Relaxed structures from a DFT study of these cases:
- atomic P on the Rh(110) surface; 1.6 P atoms/nm²
- subsurface interstitial P under the Rh(110) surface; 1.6 P atoms/nm²
- inward diffusion of P at the Rh(110) surface; 1.6 P atoms/nm²
- outward diffusion of P at the Rh(110) surface; 1.6 P atoms/nm²
- the transition state for diffusion of P into the Rh(110) surface; 1.6 P atoms/nm²

They can include metastable forms, forms that only their symmetry keeps from distorting, and reference structures, such as a clean host or a free molecule. Many lattices were held, and may come from another functional. Learned potentials proposed many of the starting structures, and made any amorphous part.

A slab (1 P and 48 Rh atoms), relaxed in rev-vdW-DF2 with the first 12 atoms held:
49
Lattice="8.0755 0 0 -2.6918 7.6136 0 0 0 22.9" pbc="T T F"
Rh 5.832 0.634 5.5
Rh 1.346 1.903 5.5
Rh 4.935 3.172 5.5
Rh 0.449 4.441 5.5
Rh 4.038 5.71 5.5
Rh -0.449 6.979 5.5
Rh 0 0 6.846
Rh 3.589 1.269 6.846
Rh -0.897 2.538 6.846
Rh 2.692 3.807 6.846
Rh -1.794 5.076 6.846
Rh 1.794 6.345 6.846
Rh 5.835 0.634 8.138
Rh 1.346 1.903 8.141
Rh 4.935 3.172 8.116
Rh 0.448 4.442 8.141
Rh 4.035 5.711 8.138
Rh -0.449 6.979 8.136
Rh 0.004 0.003 9.54
Rh 3.592 1.267 9.529
Rh -0.892 2.535 9.536
Rh 2.686 3.81 9.535
Rh 6.278 5.077 9.529
Rh 1.79 6.341 9.54
Rh 5.831 0.632 10.816
Rh 1.351 1.904 10.829
Rh 4.935 3.172 10.76
Rh 0.444 4.441 10.829
Rh 4.039 5.713 10.816
Rh -0.449 6.979 10.82
Rh 0.017 0.01 12.185
Rh 3.595 1.266 12.173
Rh -0.887 2.536 12.185
Rh 2.682 3.809 12.185
Rh 6.275 5.078 12.173
Rh 1.778 6.335 12.185
Rh 4.935 3.172 13.434
Rh 5.842 0.601 13.549
Rh 4.029 5.744 13.549
Rh 1.362 1.91 13.599
Rh 0.433 4.435 13.599
Rh -0.449 6.979 13.586
Rh 3.635 1.294 14.824
Rh 7.13 2.523 14.827
Rh 2.74 3.822 14.827
Rh 6.235 5.051 14.824
Rh 1.797 6.346 14.772
Rh 5.382 7.612 14.772
P 4.935 3.173 15.713

A slab (1 P and 48 Rh atoms), relaxed in rev-vdW-DF2 with the first 12 atoms held:
49
Lattice="8.0755 0 0 -2.6918 7.6136 0 0 0 22.9" pbc="T T F"
Rh 5.832 0.634 5.5
Rh 1.346 1.903 5.5
Rh 4.935 3.172 5.5
Rh 0.449 4.441 5.5
Rh 4.038 5.71 5.5
Rh -0.449 6.979 5.5
Rh 0 0 6.846
Rh 3.589 1.269 6.846
Rh -0.897 2.538 6.846
Rh 2.692 3.807 6.846
Rh -1.794 5.076 6.846
Rh 1.794 6.345 6.846
Rh 5.833 0.635 8.133
Rh 1.346 1.904 8.135
Rh 4.934 3.172 8.134
Rh 0.449 4.443 8.136
Rh 4.038 5.71 8.14
Rh -0.449 6.978 8.136
Rh 0.001 0.002 9.537
Rh 3.588 1.27 9.531
Rh -0.896 2.537 9.531
Rh 2.691 3.805 9.537
Rh 6.28 5.075 9.534
Rh 1.795 6.345 9.534
Rh 5.831 0.64 10.813
Rh 1.346 1.904 10.812
Rh 4.936 3.167 10.814
Rh 0.451 4.446 10.811
Rh 4.038 5.71 10.816
Rh -0.452 6.975 10.811
Rh 8.055 0.001 12.188
Rh 3.593 1.266 12.17
Rh 7.174 2.542 12.17
Rh 2.713 3.806 12.188
Rh 6.258 5.054 12.18
Rh 1.817 6.367 12.18
Rh 1.346 1.904 13.491
Rh 0.449 4.46 13.506
Rh -0.449 6.961 13.506
Rh 5.846 0.61 13.601
Rh 4.922 3.196 13.604
Rh 4.038 5.71 13.616
Rh 2.612 3.811 14.786
Rh -1.752 5.124 14.781
Rh 1.752 6.297 14.781
Rh -2.612 7.61 14.786
Rh 3.412 1.202 14.862
Rh -0.722 2.606 14.861
P 5.387 1.893 15.545

A slab (1 P and 48 Rh atoms), relaxed in rev-vdW-DF2 with the first 12 atoms held:
49
Lattice="8.0755 0 0 -2.6918 7.6136 0 0 0 22.9" pbc="T T F"
Rh 5.832 0.634 5.5
Rh 1.346 1.903 5.5
Rh 4.935 3.172 5.5
Rh 0.449 4.441 5.5
Rh 4.038 5.71 5.5
Rh -0.449 6.979 5.5
Rh 0 0 6.846
Rh 3.589 1.269 6.846
Rh -0.897 2.538 6.846
Rh 2.692 3.807 6.846
Rh -1.794 5.076 6.846
Rh 1.794 6.345 6.846
Rh 5.831 0.633 8.144
Rh 1.35 1.904 8.139
Rh 4.936 3.169 8.142
Rh 0.453 4.439 8.121
Rh 4.035 5.71 8.136
Rh -0.449 6.981 8.137
Rh 3.59 1.269 9.541
Rh -0.895 2.539 9.531
Rh 2.697 3.804 9.539
Rh -1.792 5.075 9.511
Rh 1.789 6.343 9.529
Rh 5.385 7.608 9.54
Rh 5.837 0.634 10.827
Rh 1.345 1.9 10.822
Rh 4.936 3.172 10.838
Rh 0.443 4.442 10.795
Rh 4.036 5.708 10.808
Rh -0.455 6.984 10.825
Rh 8.069 0.003 12.189
Rh 3.602 1.276 12.189
Rh 7.174 2.529 12.178
Rh 2.72 3.8 12.182
Rh -1.788 5.067 12.193
Rh 1.778 6.359 12.153
Rh 0.506 4.414 13.43
Rh 5.817 0.66 13.597
Rh 1.373 1.871 13.559
Rh 3.974 5.718 13.57
Rh -0.463 6.947 13.595
Rh 4.986 3.225 13.685
P 6.024 5.309 14.553
Rh 8.058 0.013 14.812
Rh 3.585 1.27 14.79
Rh -0.801 2.539 14.815
Rh 2.632 3.779 14.803
Rh 1.785 6.332 14.796
Rh -0.279 4.869 15.771

A slab (1 P and 48 Rh atoms), relaxed in rev-vdW-DF2 with the first 12 atoms held:
49
Lattice="8.0755 0 0 -2.6918 7.6136 0 0 0 22.9" pbc="T T F"
Rh 5.832 0.634 5.5
Rh 1.346 1.903 5.5
Rh 4.935 3.172 5.5
Rh 0.449 4.441 5.5
Rh 4.038 5.71 5.5
Rh -0.449 6.979 5.5
Rh 0 0 6.846
Rh 3.589 1.269 6.846
Rh -0.897 2.538 6.846
Rh 2.692 3.807 6.846
Rh -1.794 5.076 6.846
Rh 1.794 6.345 6.846
Rh 5.83 0.63 8.119
Rh 1.345 1.904 8.135
Rh 4.937 3.171 8.147
Rh 0.448 4.439 8.133
Rh 4.038 5.714 8.144
Rh -0.448 6.98 8.14
Rh 0.01 0 9.524
Rh 3.589 1.272 9.545
Rh 7.175 2.534 9.543
Rh 2.688 3.807 9.535
Rh -1.796 5.079 9.54
Rh 1.794 6.337 9.521
Rh 5.822 0.668 10.798
Rh 1.345 1.904 10.806
Rh 4.926 3.187 10.834
Rh 0.445 4.426 10.802
Rh 4.041 5.701 10.818
Rh -0.434 6.969 10.804
Rh 0.025 0.011 12.194
Rh 2.717 3.813 12.191
Rh 6.262 5.056 12.2
Rh 1.79 6.348 12.189
Rh 3.602 1.288 12.257
Rh 7.125 2.533 12.266
P 5.981 0.25 13.068
Rh 1.332 1.956 13.455
Rh 0.438 4.495 13.472
Rh -0.456 6.968 13.495
Rh 4.906 3.204 13.629
Rh 4.048 5.719 13.739
Rh 0.091 0.101 14.84
Rh 2.591 3.824 14.797
Rh -1.741 5.113 14.804
Rh 1.712 6.392 14.829
Rh 5.682 1.112 15.015
Rh 3.203 1.2 14.964
Rh -0.53 2.739 14.991

A slab (1 P and 48 Rh atoms), relaxed in rev-vdW-DF2 with the first 12 atoms held:
49
Lattice="8.0755 0 0 -2.6918 7.6136 0 0 0 22.9" pbc="T T F"
Rh 5.832 0.634 5.5
Rh 1.346 1.903 5.5
Rh 4.935 3.172 5.5
Rh 0.449 4.441 5.5
Rh 4.038 5.71 5.5
Rh -0.449 6.979 5.5
Rh 0 0 6.846
Rh 3.589 1.269 6.846
Rh -0.897 2.538 6.846
Rh 2.692 3.807 6.846
Rh -1.794 5.076 6.846
Rh 1.794 6.345 6.846
Rh 5.826 0.638 8.132
Rh 1.351 1.91 8.13
Rh 4.942 3.164 8.143
Rh 0.454 4.442 8.134
Rh 4.039 5.703 8.148
Rh -0.46 6.979 8.128
Rh 3.589 1.265 9.538
Rh 7.179 2.534 9.538
Rh 2.718 3.818 9.543
Rh 1.807 6.324 9.539
Rh 5.379 7.596 9.526
Rh 6.254 5.074 9.554
P 3.996 5.882 10.665
Rh 5.834 0.611 10.815
Rh 1.348 1.895 10.813
Rh 4.934 3.181 10.819
Rh 0.446 4.42 10.809
Rh -0.438 6.974 10.809
Rh 2.699 3.786 12.147
Rh -2.685 7.603 12.149
Rh 3.581 1.255 12.179
Rh -0.884 2.528 12.18
Rh -1.759 5.061 12.173
Rh 1.763 6.326 12.174
Rh 4.042 5.692 13.318
Rh 4.936 3.153 13.543
Rh 5.837 0.629 13.552
Rh 1.353 1.897 13.587
Rh 0.446 4.433 13.574
Rh -0.445 6.967 13.581
Rh 3.611 1.263 14.765
Rh 7.163 2.521 14.766
Rh 2.702 3.812 14.768
Rh 6.252 5.049 14.786
Rh 1.826 6.349 14.786
Rh 5.379 7.596 14.766
Rh 4.04 5.704 15.944

A slab (1 P and 48 Rh atoms), relaxed in rev-vdW-DF2 with the first 12 atoms held:
49
Lattice="8.0755 0 0 -2.6918 7.6136 0 0 0 22.9" pbc="T T F"
Rh 5.832 0.634 5.5
Rh 1.346 1.903 5.5
Rh 4.935 3.172 5.5
Rh 0.449 4.441 5.5
Rh 4.038 5.71 5.5
Rh -0.449 6.979 5.5
Rh 0 0 6.846
Rh 3.589 1.269 6.846
Rh -0.897 2.538 6.846
Rh 2.692 3.807 6.846
Rh -1.794 5.076 6.846
Rh 1.794 6.345 6.846
Rh 4.965 3.169 8.147
Rh 0.428 4.432 8.143
Rh 4.058 5.72 8.143
Rh -0.479 6.983 8.147
Rh 5.856 0.653 8.151
Rh 1.323 1.886 8.151
Rh 2.741 3.676 9.409
Rh 1.746 6.476 9.409
Rh -1.795 5.076 9.53
Rh 0.011 0.034 9.569
Rh 3.589 1.27 9.619
Rh 7.168 2.504 9.569
Rh 5.836 0.641 10.911
Rh 1.343 1.898 10.911
Rh 4.951 3.169 10.905
Rh 0.218 4.356 10.935
Rh 4.269 5.796 10.936
Rh -0.464 6.983 10.905
P 2.244 5.075 10.98
Rh 0.022 0.032 12.344
Rh 3.589 1.27 12.291
Rh 7.157 2.506 12.343
Rh -1.794 5.076 12.381
Rh 2.749 3.656 12.531
Rh 1.738 6.497 12.529
Rh 5.859 0.655 13.751
Rh 1.32 1.883 13.751
Rh 4.967 3.167 13.757
Rh 0.447 4.44 13.764
Rh 4.039 5.713 13.764
Rh -0.48 6.985 13.758
Rh 3.591 1.268 14.918
Rh -0.886 2.54 14.957
Rh 2.698 3.804 15.039
Rh -1.794 5.076 14.951
Rh 1.791 6.345 15.037
Rh 5.373 7.611 14.957

A slab (1 P and 48 Rh atoms), relaxed in rev-vdW-DF2 with the first 12 atoms held:
49
Lattice="8.0755 0 0 -2.6918 7.6136 0 0 0 22.9" pbc="T T F"
Rh 5.832 0.634 5.5
Rh 1.346 1.903 5.5
Rh 4.935 3.172 5.5
Rh 0.449 4.441 5.5
Rh 4.038 5.71 5.5
Rh -0.449 6.979 5.5
Rh 0 0 6.846
Rh 3.589 1.269 6.846
Rh -0.897 2.538 6.846
Rh 2.692 3.807 6.846
Rh -1.794 5.076 6.846
Rh 1.794 6.345 6.846
Rh 5.835 0.629 8.148
Rh 1.349 1.903 8.14
Rh 4.936 3.172 8.142
Rh 0.441 4.44 8.124
Rh 4.039 5.714 8.14
Rh -0.449 6.978 8.144
Rh 8.074 0 9.54
Rh 3.587 1.273 9.544
Rh 7.174 2.528 9.518
Rh 2.698 3.807 9.52
Rh -1.79 5.078 9.525
Rh 1.79 6.346 9.535
Rh 1.347 1.902 10.816
Rh 4.934 3.176 10.819
Rh 0.448 4.438 10.808
Rh 4.031 5.724 10.838
Rh 5.814 0.618 10.865
Rh -0.427 6.984 10.856
P 1.788 6.229 11.983
Rh -0.898 2.548 12.147
Rh 8.064 0.027 12.186
Rh 3.598 1.26 12.193
Rh 2.706 3.837 12.157
Rh 6.269 5.08 12.162
Rh 0.435 4.467 13.446
Rh 1.344 1.925 13.545
Rh 5.853 0.702 13.608
Rh 4.92 3.199 13.568
Rh 4.086 5.725 13.578
Rh -0.504 7.022 13.584
Rh 1.781 6.37 14.518
Rh 0.003 0.043 14.788
Rh 3.576 1.291 14.773
Rh -0.871 2.578 14.795
Rh 2.648 3.841 14.789
Rh -1.781 5.101 14.806
Rh 0.447 4.551 15.976
